Relaxed structures from a DFT study of HBr adsorbed on Ru(0001), with a full layer of H in fcc hollows

They can include metastable forms and reference structures, such as a clean host or a free molecule. Learned potentials proposed many of the starting structures, and made any amorphous part.

A slab (BrH17Ru64), relaxed in r2SCAN+rVV10 with the first 32 atoms held:
82
Lattice="10.788 0 0 -5.394 9.3427 0 0 0 24" pbc="T T F"
Ru 0 1.557 5
Ru 2.697 1.557 5
Ru 5.394 1.557 5
Ru 8.091 1.557 5
Ru -1.349 3.893 5
Ru 1.349 3.893 5
Ru 4.045 3.893 5
Ru 6.743 3.893 5
Ru -2.697 6.229 5
Ru 0 6.229 5
Ru 2.697 6.229 5
Ru 5.394 6.229 5
Ru -4.045 8.564 5
Ru -1.349 8.564 5
Ru 1.349 8.564 5
Ru 4.045 8.564 5
Ru 1.349 0.779 7.126
Ru 4.045 0.779 7.126
Ru 6.743 0.779 7.126
Ru 9.44 0.779 7.126
Ru 0 3.114 7.126
Ru 2.697 3.114 7.126
Ru 5.394 3.114 7.126
Ru 8.091 3.114 7.126
Ru -1.349 5.45 7.126
Ru 1.349 5.45 7.126
Ru 4.045 5.45 7.126
Ru 6.743 5.45 7.126
Ru -2.697 7.786 7.126
Ru 0 7.786 7.126
Ru 2.697 7.786 7.126
Ru 5.394 7.786 7.126
Ru 0.005 1.555 9.232
Ru 2.702 1.554 9.233
Ru 5.399 1.554 9.233
Ru 8.096 1.555 9.231
Ru -1.344 3.89 9.231
Ru 1.353 3.891 9.233
Ru 4.051 3.89 9.231
Ru 6.747 3.89 9.233
Ru -2.692 6.226 9.233
Ru 0.005 6.226 9.233
Ru 2.702 6.226 9.233
Ru 5.399 6.225 9.231
Ru -4.04 8.562 9.233
Ru -1.344 8.562 9.233
Ru 1.353 8.562 9.233
Ru 4.05 8.562 9.233
Ru 1.359 0.773 11.335
Ru 4.052 0.774 11.339
Ru 6.75 0.774 11.337
Ru 9.446 0.774 11.338
Ru 0.008 3.112 11.338
Ru 2.707 3.111 11.336
Ru 5.4 3.11 11.338
Ru 8.096 3.111 11.335
Ru -1.341 5.446 11.337
Ru 1.356 5.447 11.338
Ru 4.053 5.445 11.336
Ru 6.749 5.447 11.338
Ru -2.69 7.782 11.338
Ru 0.008 7.782 11.337
Ru 2.704 7.781 11.338
Ru 5.402 7.779 11.336
H -1.339 2.33 12.371
H 1.363 2.342 12.363
H 4.054 2.329 12.375
H 6.752 2.331 12.372
H -2.688 4.666 12.372
H 0.01 4.662 12.375
H 2.708 4.666 12.372
H 5.404 4.666 12.373
H -4.035 7.003 12.375
H -1.339 7.001 12.373
H 1.359 7.002 12.374
H 4.056 7 12.372
H -2.684 9.335 12.376
H 0.011 9.337 12.373
H 2.711 9.339 12.375
H 5.396 9.327 12.363
H -0.167 1.663 14.2
Br 0.515 1.274 15.39

A slab (BrH17Ru64), relaxed in rev-vdW-DF2 with the first 32 atoms held:
82
Lattice="10.8452 0 0 -5.4226 9.3922 0 0 0 24.1272" pbc="T T F"
Ru 0 1.565 5.027
Ru 2.711 1.565 5.027
Ru 5.423 1.565 5.027
Ru 8.134 1.565 5.027
Ru -1.356 3.914 5.027
Ru 1.356 3.914 5.027
Ru 4.066 3.914 5.027
Ru 6.779 3.914 5.027
Ru -2.711 6.262 5.027
Ru 0 6.262 5.027
Ru 2.711 6.262 5.027
Ru 5.423 6.262 5.027
Ru -4.066 8.609 5.027
Ru -1.356 8.609 5.027
Ru 1.356 8.609 5.027
Ru 4.066 8.609 5.027
Ru 1.356 0.783 7.164
Ru 4.066 0.783 7.164
Ru 6.779 0.783 7.164
Ru 9.49 0.783 7.164
Ru 0 3.131 7.164
Ru 2.711 3.131 7.164
Ru 5.423 3.131 7.164
Ru 8.134 3.131 7.164
Ru -1.356 5.479 7.164
Ru 1.356 5.479 7.164
Ru 4.066 5.479 7.164
Ru 6.779 5.479 7.164
Ru -2.711 7.827 7.164
Ru 0 7.827 7.164
Ru 2.711 7.827 7.164
Ru 5.423 7.827 7.164
Ru 0.005 1.563 9.28
Ru 2.716 1.563 9.279
Ru 5.428 1.563 9.28
Ru 8.139 1.562 9.281
Ru -1.351 3.911 9.281
Ru 1.361 3.911 9.279
Ru 4.072 3.911 9.279
Ru 6.784 3.91 9.281
Ru -2.706 6.259 9.28
Ru 0.005 6.259 9.281
Ru 2.716 6.259 9.28
Ru 5.428 6.259 9.281
Ru -4.062 8.607 9.281
Ru -1.35 8.607 9.281
Ru 1.361 8.607 9.281
Ru 4.072 8.607 9.281
Ru 1.362 0.776 11.393
Ru 4.074 0.776 11.394
Ru 6.785 0.779 11.396
Ru 9.497 0.779 11.395
Ru 0.004 3.128 11.393
Ru 2.718 3.127 11.4
Ru 5.432 3.128 11.393
Ru 8.141 3.127 11.396
Ru -1.349 5.475 11.395
Ru 1.361 5.477 11.393
Ru 4.076 5.477 11.393
Ru 6.785 5.475 11.395
Ru -2.705 7.824 11.395
Ru 0.007 7.823 11.395
Ru 2.718 7.823 11.395
Ru 5.429 7.823 11.396
H -1.346 2.344 12.441
H 1.368 2.345 12.433
H 4.073 2.345 12.433
H 6.786 2.343 12.441
H -2.702 4.692 12.439
H 0.009 4.691 12.44
H 2.72 4.688 12.433
H 5.432 4.691 12.441
H -4.057 7.039 12.44
H -1.347 7.039 12.439
H 1.365 7.038 12.441
H 4.076 7.038 12.441
H -5.413 9.388 12.441
H -2.702 9.387 12.441
H 0.009 9.388 12.441
H 2.72 9.387 12.44
H 2.726 3.114 14.118
Br 2.744 3.129 15.565

A slab (BrH17Ru64), relaxed in vdW-DF2 with the first 32 atoms held:
82
Lattice="11.1785 0 0 -5.5893 9.6809 0 0 0 24.8688" pbc="T T F"
Ru 0 1.613 5.181
Ru 2.795 1.613 5.181
Ru 5.589 1.613 5.181
Ru 8.384 1.613 5.181
Ru -1.398 4.034 5.181
Ru 1.398 4.034 5.181
Ru 4.191 4.034 5.181
Ru 6.987 4.034 5.181
Ru -2.795 6.455 5.181
Ru 0 6.455 5.181
Ru 2.795 6.455 5.181
Ru 5.589 6.455 5.181
Ru -4.191 8.874 5.181
Ru -1.398 8.874 5.181
Ru 1.398 8.874 5.181
Ru 4.191 8.874 5.181
Ru 1.398 0.807 7.384
Ru 4.191 0.807 7.384
Ru 6.987 0.807 7.384
Ru 9.782 0.807 7.384
Ru 0 3.227 7.384
Ru 2.795 3.227 7.384
Ru 5.589 3.227 7.384
Ru 8.384 3.227 7.384
Ru -1.398 5.647 7.384
Ru 1.398 5.647 7.384
Ru 4.191 5.647 7.384
Ru 6.987 5.647 7.384
Ru -2.795 8.068 7.384
Ru 0 8.068 7.384
Ru 2.795 8.068 7.384
Ru 5.589 8.068 7.384
Ru 0.006 1.611 9.566
Ru 2.8 1.61 9.565
Ru 5.595 1.61 9.566
Ru 8.389 1.61 9.567
Ru -1.392 4.031 9.566
Ru 1.403 4.031 9.564
Ru 4.198 4.031 9.564
Ru 6.992 4.031 9.566
Ru -2.789 6.451 9.566
Ru 0.006 6.451 9.566
Ru 2.8 6.451 9.566
Ru 5.595 6.451 9.566
Ru -4.187 8.871 9.567
Ru -1.392 8.871 9.566
Ru 1.403 8.871 9.566
Ru 4.197 8.871 9.567
Ru 1.403 0.801 11.745
Ru 4.199 0.801 11.745
Ru 6.993 0.803 11.747
Ru 9.788 0.804 11.747
Ru 0.004 3.224 11.745
Ru 2.801 3.224 11.748
Ru 5.598 3.224 11.745
Ru 8.39 3.223 11.747
Ru -1.391 5.644 11.747
Ru 1.402 5.646 11.745
Ru 4.2 5.645 11.745
Ru 6.993 5.644 11.747
Ru -2.788 8.064 11.747
Ru 0.007 8.064 11.747
Ru 2.801 8.063 11.747
Ru 5.596 8.064 11.747
H -1.39 2.417 12.769
H 1.409 2.42 12.764
H 4.194 2.419 12.762
H 6.992 2.417 12.769
H -2.788 4.838 12.768
H 0.006 4.837 12.769
H 2.801 4.832 12.763
H 5.596 4.837 12.769
H -4.186 7.257 12.768
H -1.392 7.257 12.768
H 1.404 7.257 12.769
H 4.198 7.257 12.769
H -5.582 9.678 12.769
H -2.788 9.677 12.769
H 0.006 9.678 12.769
H 2.801 9.678 12.768
H 2.843 3.207 14.673
Br 2.88 3.224 16.116
